Relaxed structures: CuGa2 with Ag on 3 of 7 Cu sites and Al on 7 of 14 Ga sites

The cell and atoms relaxed within their starting symmetry. The learned potential PET-MAD chose the sites of any additives.

The crystal (Ag3Al7Cu4Ga7), relaxed in r2SCAN:
21
Lattice="6.4609 -0.005 -0.0035 1.2866 7.0226 -0.0636 2.5785 2.0852 7.5549" pbc="T T T"
Ga 4.496 1.82 0.52
Al 7.081 4.606 0.759
Cu 5.186 6.315 1.03
Ga 2.004 1.017 1.574
Al 4.519 3.984 1.834
Cu 2.572 5.591 2.116
Al 7.103 7.283 2.487
Al 1.937 3.214 2.823
Cu 6.47 4.904 3.199
Al 4.52 6.526 3.486
Ga 5.744 2.46 3.792
Cu 3.843 4.189 4.279
Al 8.407 5.905 4.562
Ga 3.252 1.668 4.862
Ag 7.731 3.473 5.372
Ga 5.757 5.34 5.657
Ga 8.363 7.904 6.072
Ag 5.162 2.793 6.46
Ga 3.253 4.706 6.791
Al 5.851 7.316 7.203
Ag 2.59 2.098 7.553
